Relaxed structures from a DFT study of the coincidence interface of tetragonal MoSi2(110) with O-terminated α-quartz SiO2(0001)

They can include metastable forms and reference structures, such as a clean host or a free molecule. Learned potentials proposed many of the starting structures, and made any amorphous part.

A slab (Mo38O84Si111), relaxed in r2SCAN with the first 21 atoms held:
233
Lattice="13.5521 0 0 6.7438 11.755 0 0 0 30.8272" pbc="T T F"
Si 2.061 1.657 23.661
Si 6.896 3.337 23.661
Si 11.732 5.016 23.661
Si 16.567 6.695 23.661
Si 7.851 8.374 23.661
Si 12.686 10.054 23.661
Si 17.521 11.733 23.661
O 2.021 0.115 24.3
O 6.856 1.794 24.3
O 11.692 3.473 24.3
O 2.975 5.153 24.3
O 7.811 6.832 24.3
O 12.646 8.511 24.3
O 17.481 10.191 24.3
O 10.458 1.1 24.827
O 1.741 2.78 24.827
O 6.577 4.459 24.827
O 11.412 6.138 24.827
O 16.248 7.817 24.827
O 7.531 9.497 24.827
O 12.366 11.176 24.827
Si 3.031 2.334 6.146
Si 7.544 2.323 6.119
Si 12.068 2.326 6.107
Si 9.733 3.591 6.124
Si 14.265 3.602 6.12
Si 9.783 6.23 6.139
Si 14.312 6.235 6.142
Si 11.976 7.509 6.137
Si 16.498 7.511 6.145
Si 7.516 10.153 6.114
Si 12.027 10.156 6.12
Si 16.553 10.151 6.107
Si 9.716 11.42 6.109
Si 14.229 11.424 6.12
Si 18.752 11.42 6.102
Mo 0.75 1.005 6.177
Mo 5.255 1.007 6.183
Mo 9.775 0.992 6.177
Si 5.229 3.602 6.169
Mo 2.999 4.925 6.21
Mo 7.498 4.909 6.222
Mo 12.024 4.922 6.192
Si 5.276 6.231 6.161
Si 7.462 7.5 6.162
Mo 5.235 8.821 6.193
Mo 9.741 8.818 6.197
Mo 14.261 8.826 6.188
Si 8.663 0.35 8.341
Si 4.139 0.356 8.342
Si 13.183 0.352 8.335
Si 6.362 1.643 8.347
Si 10.894 1.64 8.326
Si 10.849 9.47 8.347
Si 15.377 9.477 8.346
Si 1.858 1.649 8.351
Mo 8.643 2.946 8.38
Mo 4.124 2.962 8.407
Mo 13.166 2.962 8.361
Si 6.39 4.269 8.423
Si 10.907 4.269 8.357
Si 15.442 4.285 8.373
Si 4.107 5.567 8.403
Si 8.616 5.555 8.379
Si 13.137 5.563 8.357
Mo 6.369 6.86 8.411
Mo 10.883 6.863 8.392
Mo 15.405 6.881 8.401
Si 8.631 8.177 8.4
Si 13.148 8.187 8.361
Si 17.676 8.176 8.356
Si 6.345 9.464 8.364
Mo 8.613 10.796 8.353
Mo 13.123 10.789 8.366
Mo 17.65 10.791 8.362
Mo 0.749 1.009 10.596
Mo 5.247 0.99 10.62
Mo 9.786 0.992 10.589
Si 7.526 2.289 10.607
Si 12.024 2.302 10.606
Si 14.304 3.626 10.621
Mo 7.488 4.892 10.636
Mo 12.027 4.915 10.61
Si 14.274 6.252 10.65
Mo 5.25 8.823 10.568
Mo 9.728 8.83 10.603
Mo 14.237 8.85 10.624
Si 7.478 10.12 10.603
Si 11.969 10.129 10.637
Si 16.565 10.119 10.622
Si 9.742 11.426 10.613
Si 14.249 11.441 10.593
Si 18.777 11.43 10.622
Si 3.015 2.322 10.675
Si 5.237 3.626 10.731
Si 9.762 3.612 10.656
Mo 3 4.933 10.676
Si 9.745 6.218 10.708
Si 7.47 7.477 10.723
Si 11.962 7.522 10.666
Si 16.543 7.551 10.7
Si 5.248 6.24 10.796
Si 8.698 0.215 12.753
Si 4.082 0.308 12.838
Si 13.192 0.364 12.804
Si 6.364 1.647 12.801
Mo 13.193 2.998 12.767
Si 10.921 4.292 12.842
Mo 10.883 6.858 12.837
Si 6.305 9.417 12.832
Si 15.421 9.52 12.802
Mo 8.56 10.796 12.767
Mo 13.105 10.822 12.804
Mo 17.681 10.798 12.78
Si 1.854 1.64 12.884
Mo 8.689 2.802 12.866
Mo 4.144 2.936 12.945
Si 15.367 4.39 12.885
Si 13.125 5.634 12.867
Mo 15.351 7.005 12.87
Si 8.607 8.168 12.858
Si 13.034 8.28 12.864
Si 11.073 1.566 13.036
Si 6.63 4.18 12.973
Mo 6.359 6.831 13.021
Si 3.936 5.758 13.102
Si 10.764 9.498 13.431
Si 8.79 5.391 13.65
Si 17.748 8.358 13.698
Mo 5.311 4.789 14.823
Si 6.434 0.101 14.932
Mo 9.434 1.608 14.853
Si 14.806 7.984 15.022
Si 8.172 11.136 15.048
O 4.218 3.108 15.127
Si 13.321 3.446 15.085
O 10.717 9.019 15.053
O 8.889 5.344 15.318
O 6.145 6.525 15.28
O 18.009 8.438 15.37
O 0.094 0.062 15.655
O 7.985 0.185 15.657
O 14.141 4.646 15.798
O 15.383 9.341 15.752
O 5.582 1.01 15.963
O 9.998 2.984 15.963
O 13.711 7.284 16.024
O 12.654 2.483 16.199
Si 5.482 7.625 16.345
O 9.196 10.849 16.265
Si 4.782 2.326 16.47
Si 9.446 4.418 16.536
Si 10.195 9.561 16.506
Si 15.238 10.676 16.669
Si 13.3 1.134 16.84
Si 14.171 5.923 16.823
O 5.796 3.507 17.001
O 6.664 8.504 17.014
O 10.676 5.202 17.207
O 16.585 11.343 17.219
O 15.675 6.287 17.255
O 9.298 8.479 17.305
O 11.489 10.092 17.279
O 1.144 1.652 17.388
O 3.707 1.885 17.541
O 4.645 6.822 17.472
O 8.301 3.957 17.568
O 14.075 10.394 17.703
O 12.299 0.382 17.808
O 13.192 5.524 17.999
Si 7.881 8.486 18.149
Si 6.903 3.551 18.275
Si 16.813 6.732 18.348
Si 12.632 10.143 18.433
Si 10.862 0.02 18.453
Si 2.351 1.777 18.452
Si 11.686 5.164 18.493
O 6.846 2.078 18.929
O 7.766 7.115 18.981
O 16.492 8.168 19.015
O 7.812 9.84 19.023
O 11.652 3.681 19.094
O 10.368 1.346 19.208
O 2.15 3.166 19.21
O 12.643 8.718 19.152
O 2.33 0.436 19.31
O 6.545 4.751 19.255
O 17.742 10.465 19.335
O 12.389 11.456 19.309
O 3.328 5.537 19.396
O 11.309 6.365 19.468
Si 6.266 1.004 20.071
Si 11.016 2.566 20.11
Si 7.2 6.017 20.071
Si 16.91 9.313 20.135
Si 8.236 11.02 20.096
Si 16.058 4.393 20.223
Si 11.995 7.642 20.211
O 15.574 9.982 20.736
O 6.899 11.643 20.735
O 5.005 1.704 20.775
O 14.673 4.984 20.779
O 5.958 6.652 20.844
O 9.775 3.242 20.856
O 10.746 8.339 20.904
O 7.486 0.511 20.989
O 12.236 2.03 20.999
O 8.422 5.499 20.972
O 13.223 7.17 21.117
O 17.952 8.73 21.179
O 9.26 10.462 21.172
O 3.519 3.858 21.316
Si 13.161 0.976 21.849
Si 15.059 11.115 21.831
Si 9.267 4.418 21.876
Si 14.12 6.057 21.898
Si 4.447 2.701 21.956
Si 5.397 7.708 21.953
Si 10.212 9.433 21.977
O 9.627 0.044 22.461
O 14.46 1.717 22.457
O 5.752 3.438 22.506
O 10.58 5.129 22.473
O 15.435 6.792 22.468
O 6.697 8.492 22.487
O 11.503 10.203 22.524
O 12.206 0.25 22.91
O 8.304 3.709 22.933
O 13.171 5.293 22.935
O 14.075 10.385 22.861
O 3.52 1.875 22.962
O 4.492 6.935 23.017
O 9.312 8.651 23.032

A slab (Mo39O84Si113), relaxed in r2SCAN with the first 21 atoms held:
236
Lattice="13.5521 0 0 6.7438 11.755 0 0 0 30.8272" pbc="T T F"
Si 2.061 1.657 23.661
Si 6.896 3.337 23.661
Si 11.732 5.016 23.661
Si 16.567 6.695 23.661
Si 7.851 8.374 23.661
Si 12.686 10.054 23.661
Si 17.521 11.733 23.661
O 2.021 0.115 24.3
O 6.856 1.794 24.3
O 11.692 3.473 24.3
O 2.975 5.153 24.3
O 7.811 6.832 24.3
O 12.646 8.511 24.3
O 17.481 10.191 24.3
O 10.458 1.1 24.827
O 1.741 2.78 24.827
O 6.577 4.459 24.827
O 11.412 6.138 24.827
O 16.248 7.817 24.827
O 7.531 9.497 24.827
O 12.366 11.176 24.827
Si 2.603 2.384 5.908
Si 7.114 2.371 5.899
Si 11.635 2.374 5.872
Si 9.302 3.641 5.896
Si 13.828 3.65 5.878
Si 4.797 3.65 5.925
Si 4.846 6.283 5.919
Si 9.35 6.28 5.883
Si 13.883 6.289 5.89
Si 7.033 7.548 5.909
Si 11.547 7.558 5.88
Si 16.072 7.563 5.898
Si 7.089 10.209 5.874
Si 11.606 10.211 5.871
Si 16.127 10.204 5.886
Si 9.285 11.474 5.871
Si 13.801 11.48 5.879
Si 18.321 11.473 5.885
Mo 9.345 1.045 5.955
Mo 4.827 1.059 5.966
Mo 13.868 1.054 5.954
Mo 7.066 4.956 5.988
Mo 11.588 4.97 5.955
Mo 16.121 4.974 5.978
Mo 9.313 8.871 5.952
Mo 13.839 8.882 5.963
Mo 18.357 8.874 5.965
Si 3.712 0.411 8.107
Si 8.239 0.403 8.113
Si 12.755 0.407 8.109
Si 1.426 1.697 8.119
Si 5.934 1.7 8.122
Si 10.46 1.688 8.102
Mo 12.732 3.009 8.14
Si 10.479 4.319 8.121
Si 15.006 4.33 8.122
Si 3.679 5.612 8.144
Si 8.187 5.605 8.133
Si 12.703 5.609 8.108
Si 8.2 8.231 8.125
Si 12.719 8.238 8.109
Si 17.251 8.237 8.125
Si 5.918 9.52 8.112
Si 10.421 9.524 8.098
Si 14.946 9.527 8.116
Mo 8.183 10.847 8.138
Mo 12.699 10.843 8.144
Mo 3.692 3.015 8.189
Mo 8.215 2.997 8.17
Si 5.965 4.32 8.187
Mo 5.94 6.923 8.185
Mo 10.448 6.918 8.158
Mo 14.975 6.926 8.17
Mo 17.225 10.839 8.157
Mo 4.821 1.05 10.4
Mo 9.365 1.034 10.403
Mo 13.871 1.053 10.399
Si 7.102 2.35 10.394
Si 2.589 2.376 10.449
Si 11.601 2.358 10.379
Si 9.33 3.66 10.439
Si 13.865 3.662 10.373
Mo 7.056 4.949 10.415
Mo 11.602 4.955 10.382
Mo 16.124 4.979 10.441
Si 9.315 6.259 10.446
Si 13.839 6.292 10.428
Si 11.538 7.56 10.383
Si 16.084 7.597 10.399
Mo 9.292 8.896 10.374
Mo 13.808 8.893 10.399
Mo 18.358 8.883 10.412
Si 7.054 10.182 10.38
Si 11.55 10.189 10.374
Si 16.094 10.188 10.399
Si 9.313 11.506 10.377
Si 13.814 11.494 10.363
Si 18.356 11.49 10.4
Si 4.816 3.664 10.518
Si 4.853 6.277 10.459
Si 7.064 7.537 10.498
Si 8.241 0.297 12.544
Si 3.681 0.411 12.639
Si 12.785 0.381 12.644
Si 5.936 1.721 12.591
Mo 12.779 3.037 12.566
Si 10.484 4.339 12.605
Si 14.968 4.354 12.619
Si 3.63 5.827 12.649
Mo 10.44 6.931 12.558
Mo 14.953 6.989 12.644
Si 12.59 8.256 12.635
Si 17.268 8.283 12.619
Si 5.965 9.532 12.641
Si 10.333 9.522 12.597
Si 14.908 9.541 12.649
Mo 17.213 10.812 12.648
Mo 8.178 10.855 12.574
Mo 12.666 10.907 12.605
Si 1.435 1.682 12.664
Mo 8.26 2.863 12.673
Si 12.658 5.629 12.652
Si 8.23 8.196 12.692
Si 10.664 1.634 12.753
Mo 3.725 3.017 12.79
Si 6.238 4.307 12.759
Mo 5.923 6.944 12.78
Si 8.401 5.416 13.55
Mo 9.155 1.652 14.629
Mo 4.868 5.046 14.696
Mo 16.162 4.974 14.696
Si 13.886 7.631 14.703
Si 6.167 0.025 14.833
Si 12.427 9.412 14.782
Si 13.112 3.282 14.885
Si 17.21 9.978 14.894
Si 8.035 11.054 14.929
O 5.749 6.845 15.043
O 3.941 3.118 15.052
O 8.629 5.405 15.218
O 10.923 8.964 15.353
O 7.719 0.237 15.514
O 0.067 0.058 15.654
O 9.767 3.045 15.693
O 14.211 4.285 15.708
O 18.308 9.153 15.739
O 5.286 0.976 15.808
O 13.229 6.725 15.914
O 15.887 9.81 15.864
O 12.467 2.375 16.044
O 9.053 10.671 16.123
Si 5.401 7.794 16.343
Si 4.514 2.287 16.371
Si 9.211 4.42 16.392
Si 10.115 9.548 16.65
Si 15.065 10.942 16.687
Si 13.072 1.067 16.805
Si 13.968 5.567 16.764
O 5.528 3.366 17.059
O 15.466 6.108 17.091
O 6.698 8.266 17.14
O 10.446 5.119 17.163
O 4.361 6.916 17.241
O 3.323 1.816 17.311
O 8.06 3.884 17.377
O 9.287 8.41 17.42
O 9.322 0.136 17.484
O 11.222 10.281 17.539
O 13.875 10.282 17.496
O 11.923 0.289 17.564
O 14.28 1.629 17.655
O 13.04 5.054 17.92
Si 6.736 3.469 18.217
Si 16.618 6.634 18.211
Si 7.884 8.349 18.268
Si 2.14 1.675 18.436
Si 11.481 5.007 18.431
Si 10.624 0.001 18.477
Si 12.549 10.12 18.458
O 6.827 2.021 18.924
O 16.238 7.962 19.035
O 17.466 10.24 18.969
O 11.325 3.557 19.074
O 3.262 5.365 19.149
O 7.839 6.98 19.089
O 12.591 8.637 19.054
O 7.729 9.711 19.114
O 2.282 0.286 19.204
O 6.472 4.684 19.218
O 2.11 3.014 19.291
O 11.313 6.295 19.355
O 12.519 11.37 19.429
O 10.46 1.112 19.587
Si 16.802 9.179 20.027
Si 6.312 0.983 20.119
Si 7.18 5.876 20.105
Si 11.979 7.562 20.143
Si 8.207 10.939 20.105
Si 2.515 4.314 20.173
Si 11.013 2.482 20.263
O 15.57 9.935 20.739
O 6.896 11.628 20.738
O 5.029 1.655 20.805
O 14.727 4.964 20.764
O 5.969 6.554 20.887
O 10.755 8.269 20.878
O 7.556 0.54 21.027
O 12.377 2.142 21.025
O 8.395 5.297 20.966
O 13.226 7.096 21.023
O 17.991 8.666 20.963
O 9.801 3.078 21.094
O 3.612 3.883 21.232
O 9.281 10.419 21.151
Si 15.077 11.089 21.836
Si 13.191 0.985 21.853
Si 4.475 2.707 21.942
Si 14.129 6.03 21.873
Si 5.399 7.705 21.895
Si 9.286 4.352 21.961
Si 10.228 9.378 21.954
O 14.502 1.701 22.442
O 9.645 0.005 22.459
O 5.799 3.441 22.464
O 10.581 5.153 22.47
O 15.417 6.789 22.47
O 6.688 8.489 22.464
O 11.511 10.155 22.505
O 12.196 0.28 22.888
O 13.165 5.281 22.906
O 14.073 10.375 22.853
O 3.518 1.934 22.958
O 4.454 7.002 22.97
O 9.309 8.615 23.007
O 8.348 3.72 23.074

A slab (Mo38O84Si111), relaxed in r2SCAN with the first 21 atoms held:
233
Lattice="13.5521 0 0 6.7438 11.755 0 0 0 30.8272" pbc="T T F"
Si 2.061 1.657 23.661
Si 6.896 3.337 23.661
Si 11.732 5.016 23.661
Si 16.567 6.695 23.661
Si 7.851 8.374 23.661
Si 12.686 10.054 23.661
Si 17.521 11.733 23.661
O 2.021 0.115 24.3
O 6.856 1.794 24.3
O 11.692 3.473 24.3
O 2.975 5.153 24.3
O 7.811 6.832 24.3
O 12.646 8.511 24.3
O 17.481 10.191 24.3
O 10.458 1.1 24.827
O 1.741 2.78 24.827
O 6.577 4.459 24.827
O 11.412 6.138 24.827
O 16.248 7.817 24.827
O 7.531 9.497 24.827
O 12.366 11.176 24.827
Si 4.229 1.018 5.877
Si 8.754 1.018 5.917
Si 13.257 1.016 5.903
Si 4.286 3.659 5.88
Si 8.805 3.653 5.916
Si 13.306 3.655 5.901
Si 6.478 4.931 5.887
Si 11 4.921 5.922
Si 15.506 4.93 5.891
Mo 8.772 6.239 5.949
Mo 4.241 6.255 5.946
Si 6.535 7.577 5.868
Si 11.051 7.575 5.871
Si 15.56 7.58 5.891
Si 8.721 8.847 5.862
Si 13.247 8.842 5.877
Si 17.754 8.849 5.887
Mo 6.481 10.182 5.944
Mo 11.016 10.171 5.935
Si 8.778 11.497 5.86
Si 13.303 11.503 5.89
Si 17.805 11.502 5.906
Mo 1.986 2.341 5.953
Mo 6.522 2.338 5.962
Mo 11.03 2.334 5.985
Mo 13.276 6.245 5.964
Mo 15.53 10.181 5.958
Mo 3.125 0.379 8.117
Si 5.404 1.693 8.127
Si 14.431 1.688 8.122
Si 3.106 2.982 8.107
Si 7.63 2.979 8.136
Mo 5.376 4.304 8.138
Si 7.655 5.603 8.114
Si 12.169 5.605 8.147
Si 16.682 5.616 8.116
Si 5.358 6.904 8.099
Si 9.879 6.892 8.103
Si 14.393 6.897 8.122
Mo 7.631 8.208 8.119
Mo 12.147 8.212 8.136
Mo 16.657 8.214 8.14
Si 9.894 9.527 8.092
Si 14.414 9.529 8.116
Si 18.93 9.529 8.107
Si 7.602 10.815 8.1
Si 12.122 10.818 8.098
Si 16.639 10.822 8.133
Mo 7.652 0.373 8.154
Mo 12.16 0.379 8.172
Si 9.914 1.695 8.163
Si 12.136 2.976 8.155
Mo 9.895 4.287 8.183
Mo 14.413 4.29 8.154
Mo 6.481 2.32 10.343
Mo 10.995 10.172 10.341
Si 4.244 1.013 10.356
Si 13.272 1.023 10.433
Mo 1.995 2.327 10.383
Si 13.296 3.648 10.431
Si 4.249 3.656 10.391
Si 6.536 4.914 10.41
Si 11.022 4.932 10.442
Si 15.525 4.948 10.404
Mo 4.258 6.279 10.375
Mo 8.777 6.269 10.378
Mo 13.284 6.252 10.38
Si 6.527 7.556 10.373
Si 11.04 7.564 10.373
Si 13.273 8.848 10.398
Si 8.76 8.863 10.386
Si 17.791 8.881 10.388
Mo 6.495 10.149 10.357
Mo 15.532 10.172 10.386
Si 8.742 11.474 10.394
Si 13.249 11.469 10.411
Si 17.783 11.498 10.446
Si 8.739 1.064 10.486
Mo 11.034 2.343 10.456
Si 8.759 3.637 10.538
Si 15.498 7.556 10.461
Si 5.338 1.708 12.54
Si 16.647 5.683 12.543
Mo 12.184 8.179 12.543
Mo 3.045 0.342 12.597
Mo 7.519 0.352 12.635
Mo 12.168 0.368 12.604
Si 14.431 1.729 12.649
Si 3.147 2.918 12.631
Mo 14.515 4.338 12.629
Mo 5.377 4.364 12.561
Si 7.625 5.614 12.597
Si 9.937 6.865 12.562
Si 5.406 6.973 12.59
Mo 7.704 8.195 12.614
Mo 16.651 8.228 12.632
Si 9.944 9.502 12.597
Si 14.355 9.553 12.615
Si 7.571 10.787 12.58
Si 12.21 3.029 12.743
Mo 9.871 4.326 12.714
Si 12.222 5.587 12.652
Si 18.993 9.546 12.666
Si 12.048 10.788 12.686
Si 16.573 10.828 12.65
Si 9.85 1.512 12.869
Mo 14.349 6.919 13.451
Si 4.632 5.491 14.598
Mo 10.966 2.584 14.735
Si 8.693 7.541 14.819
Si 6.676 0.8 14.904
O 9.664 4.038 14.909
Si 16.682 8.958 14.917
Si 8.941 11.631 14.858
Si 2.491 4.322 14.954
O 14.03 6.885 15.289
O 3.314 2.989 15.466
O 10.043 8.263 15.468
O 7.423 11.747 15.467
O 5.298 1.326 15.587
O 5.448 6.494 15.595
O 15.586 9.892 15.615
O 12.243 1.652 15.704
O 8.471 6.197 15.735
O 17.918 8.845 15.959
O 9.705 10.784 15.982
O 7.573 0.398 16.171
O 15.085 4.651 16.221
Si 9.084 4.802 16.306
Si 4.399 2.35 16.496
Si 13.343 0.804 16.578
Si 14.292 6 16.651
Si 5.259 7.689 16.701
Si 10.211 9.397 16.658
Si 15.208 10.952 16.796
O 7.992 3.852 17.028
O 5.407 3.448 17.125
O 10.371 5.049 17.219
O 6.673 8.315 17.156
O 11.711 9.702 17.154
O 14.383 1.759 17.336
O 12.932 5.532 17.34
O 16.553 11.65 17.294
O 15.296 6.926 17.495
O 3.507 1.598 17.592
O 19.195 11.64 17.55
O 9.213 8.88 17.796
O 14.284 10.14 17.813
O 4.409 7.046 17.882
Si 6.747 3.518 18.086
Si 11.629 5.193 18.26
Si 2.079 1.61 18.394
Si 7.761 8.465 18.4
Si 12.76 10.051 18.389
Si 17.774 11.678 18.376
Si 16.512 6.804 18.581
O 6.881 2.094 18.845
O 11.783 3.784 19.014
O 1.972 0.16 19.06
O 6.624 4.737 19.109
O 16.514 5.312 19.142
O 7.871 7.026 19.083
O 12.445 11.48 19.066
O 10.871 1.313 19.163
O 11.402 6.45 19.214
O 17.654 10.314 19.197
O 12.702 8.789 19.349
O 1.972 2.874 19.357
O 7.354 9.654 19.386
O 16.29 8.008 19.588
Si 6.27 0.999 19.942
Si 11.202 2.647 20.055
Si 7.191 5.925 20.083
Si 15.939 4.205 20.193
Si 11.998 7.605 20.206
Si 8.049 10.913 20.167
Si 16.913 9.335 20.279
O 5.01 1.65 20.704
O 9.863 3.219 20.744
O 5.929 6.603 20.816
O 6.833 11.696 20.847
O 7.454 0.518 20.924
O 14.629 4.826 20.877
O 10.715 8.219 20.933
O 15.636 10.091 20.859
O 8.368 5.371 21.014
O 12.35 2.245 21.092
O 13.175 7.011 21.103
O 9.256 10.424 21.099
O 3.586 3.836 21.174
O 18.08 8.875 21.26
Si 9.295 4.311 21.849
Si 13.153 1.084 21.907
Si 4.463 2.667 21.884
Si 14.121 5.978 21.925
Si 5.419 7.699 21.933
Si 10.209 9.398 21.941
Si 15.038 11.218 21.87
O 9.589 0.164 22.517
O 14.472 1.779 22.49
O 5.761 3.396 22.48
O 10.592 5.064 22.451
O 15.425 6.754 22.466
O 6.746 8.434 22.459
O 11.513 10.156 22.489
O 12.184 0.338 22.935
O 3.503 1.889 22.907
O 8.337 3.595 22.917
O 14.063 10.467 22.893
O 13.198 5.274 23.02
O 4.476 6.941 22.979
O 9.311 8.68 23.045

A slab (Mo38O84Si111), relaxed in r2SCAN with the first 21 atoms held:
233
Lattice="13.5521 0 0 6.7438 11.755 0 0 0 30.8272" pbc="T T F"
Si 2.061 1.657 23.661
Si 6.896 3.337 23.661
Si 11.732 5.016 23.661
Si 16.567 6.695 23.661
Si 7.851 8.374 23.661
Si 12.686 10.054 23.661
Si 17.521 11.733 23.661
O 2.021 0.115 24.3
O 6.856 1.794 24.3
O 11.692 3.473 24.3
O 2.975 5.153 24.3
O 7.811 6.832 24.3
O 12.646 8.511 24.3
O 17.481 10.191 24.3
O 10.458 1.1 24.827
O 1.741 2.78 24.827
O 6.577 4.459 24.827
O 11.412 6.138 24.827
O 16.248 7.817 24.827
O 7.531 9.497 24.827
O 12.366 11.176 24.827
Si 3.055 2.638 6.216
Si 7.564 2.63 6.233
Si 12.076 2.625 6.192
Si 5.255 3.908 6.246
Si 9.751 3.894 6.236
Si 14.276 3.904 6.187
Si 9.798 6.532 6.23
Si 14.331 6.541 6.216
Si 11.994 7.811 6.223
Si 16.52 7.82 6.227
Si 7.533 10.453 6.201
Si 12.048 10.462 6.205
Si 16.573 10.457 6.212
Si 9.732 11.721 6.188
Si 14.252 11.73 6.211
Si 18.763 11.723 6.203
Mo 0.763 1.303 6.26
Mo 5.282 1.312 6.271
Mo 9.787 1.301 6.282
Mo 3.023 5.232 6.282
Mo 7.523 5.212 6.32
Mo 12.032 5.224 6.279
Si 5.302 6.536 6.25
Si 7.483 7.803 6.26
Mo 5.255 9.125 6.288
Mo 9.76 9.117 6.286
Mo 14.281 9.134 6.276
Si 4.161 0.66 8.419
Si 8.682 0.654 8.446
Si 13.198 0.652 8.422
Si 6.388 1.95 8.445
Si 10.903 1.94 8.434
Si 1.878 1.952 8.421
Mo 13.181 3.266 8.433
Si 15.462 4.59 8.432
Si 13.153 5.865 8.433
Si 13.167 8.491 8.445
Si 10.866 9.772 8.433
Si 15.398 9.783 8.442
Mo 8.633 11.096 8.437
Mo 4.149 3.268 8.478
Mo 8.661 3.253 8.5
Si 6.416 4.575 8.518
Si 10.92 4.569 8.457
Si 4.129 5.874 8.477
Si 8.636 5.857 8.478
Mo 6.391 7.165 8.508
Mo 10.898 7.166 8.484
Mo 15.422 7.185 8.476
Si 8.649 8.484 8.489
Si 17.693 8.485 8.451
Si 6.361 9.771 8.461
Mo 13.142 11.094 8.454
Mo 17.667 11.096 8.465
Mo 0.775 1.307 10.663
Mo 5.275 1.303 10.698
Mo 9.798 1.289 10.712
Si 3.036 2.625 10.726
Si 7.564 2.594 10.749
Si 12.048 2.598 10.667
Si 14.332 3.934 10.662
Mo 3.022 5.235 10.731
Mo 12.042 5.212 10.692
Si 14.286 6.549 10.719
Mo 5.266 9.136 10.668
Mo 9.747 9.135 10.704
Mo 14.257 9.154 10.706
Si 7.491 10.425 10.702
Si 11.985 10.432 10.708
Si 16.569 10.433 10.747
Si 9.758 11.731 10.684
Si 14.275 11.738 10.688
Si 18.791 11.741 10.73
Si 5.271 3.933 10.799
Si 9.772 3.889 10.812
Mo 7.52 5.191 10.761
Si 9.772 6.521 10.805
Si 7.484 7.787 10.803
Si 11.982 7.822 10.751
Si 16.561 7.86 10.772
Si 5.266 6.55 10.867
Mo 13.227 3.284 12.791
Si 4.086 0.643 12.884
Si 13.241 0.652 12.896
Si 6.365 1.917 12.906
Si 1.873 1.962 12.932
Si 10.982 4.65 12.949
Si 15.403 4.671 12.933
Mo 10.921 7.167 12.934
Mo 15.357 7.278 12.922
Si 8.582 8.468 12.93
Si 13.085 8.567 12.933
Si 15.443 9.812 12.925
Mo 8.6 11.106 12.864
Mo 13.075 11.111 12.873
Si 8.56 0.55 12.976
Si 11.157 1.952 13.05
Mo 4.15 3.248 12.971
Si 13.154 5.92 12.953
Si 6.289 9.754 12.967
Mo 17.66 11.181 12.96
Mo 8.802 3.125 13.118
Si 6.655 4.452 13.075
Si 3.945 6.076 13.123
Mo 6.348 7.154 13.09
Si 10.803 9.795 13.418
Si 8.731 5.821 13.69
Si 17.757 8.705 13.831
Mo 9.889 1.089 14.838
Mo 5.232 5.046 14.857
O 10.719 9.037 14.97
Si 6.109 0.173 15.091
O 4.078 3.424 15.132
Si 13.331 3.569 15.103
Si 14.773 8.083 15.098
O 9.49 3.155 15.187
Si 8.403 11.414 15.176
O 6.098 6.743 15.304
O 8.75 5.631 15.36
O 17.976 8.669 15.513
O 14.283 4.654 15.835
O 15.206 9.477 15.828
O 0.535 0.537 15.906
O 5.049 1.113 15.863
O 7.343 0.142 16.137
O 13.75 7.292 16.096
O 12.574 2.651 16.208
Si 9.218 4.365 16.289
O 9.384 10.886 16.34
Si 4.41 2.479 16.444
Si 5.45 7.789 16.424
Si 10.309 9.546 16.488
Si 14.984 10.734 16.827
Si 14.165 5.911 16.876
Si 13.203 1.359 16.981
O 16.363 11.597 17.05
O 10.515 4.864 17.119
O 6.689 8.577 17.087
O 3.093 2.038 17.224
O 5.482 3.445 17.197
O 11.705 10.008 17.163
O 8.082 3.755 17.267
O 9.379 8.497 17.298
O 12.055 0.363 17.446
O 15.633 6.213 17.434
O 4.605 6.903 17.487
O 13.019 5.479 17.873
O 14.139 1.935 18.117
O 14.223 10.192 18.11
Si 6.796 3.476 18.23
Si 7.958 8.493 18.154
Si 10.719 0.068 18.301
Si 11.536 5.069 18.392
Si 16.816 6.734 18.428
Si 12.64 10.077 18.522
Si 2.143 1.869 18.557
O 6.838 2.037 18.954
O 7.847 7.107 18.961
O 7.887 9.835 19.036
O 11.638 3.653 19.121
O 16.419 8.145 19.08
O 17.563 10.456 19.092
O 2.351 0.44 19.242
O 10.362 1.351 19.178
O 6.648 4.742 19.185
O 12.437 8.672 19.224
O 11.142 6.309 19.33
O 12.308 11.448 19.284
O 2.4 3.182 19.386
O 3.46 5.58 19.504
Si 7.252 6.007 20.037
Si 6.215 0.979 20.076
Si 11.01 2.539 20.129
Si 16.902 9.338 20.097
Si 8.299 11.027 20.086
Si 11.845 7.506 20.203
Si 2.617 4.461 20.342
O 6.955 11.624 20.741
O 4.959 1.717 20.762
O 14.728 5.002 20.788
O 6.002 6.655 20.797
O 15.622 9.985 20.809
O 9.773 3.198 20.891
O 7.427 0.457 20.993
O 12.232 1.975 20.989
O 8.442 5.478 20.971
O 13.113 7.022 21.048
O 10.63 8.169 20.988
O 18.08 8.819 21.037
O 9.356 10.467 21.13
O 3.57 3.966 21.503
Si 13.176 0.946 21.849
Si 9.276 4.402 21.888
Si 14.099 6.039 21.899
Si 5.416 7.734 21.88
Si 15.058 11.124 21.864
Si 4.455 2.702 21.983
Si 10.226 9.395 21.974
O 9.616 0.092 22.472
O 14.461 1.714 22.455
O 5.804 3.397 22.474
O 10.596 5.124 22.457
O 15.379 6.814 22.499
O 6.714 8.482 22.47
O 11.557 10.138 22.463
O 12.213 0.219 22.903
O 4.435 6.994 22.904
O 14.099 10.389 22.908
O 3.526 1.856 22.968
O 8.32 3.72 22.966
O 13.183 5.258 22.951
O 9.311 8.721 23.084
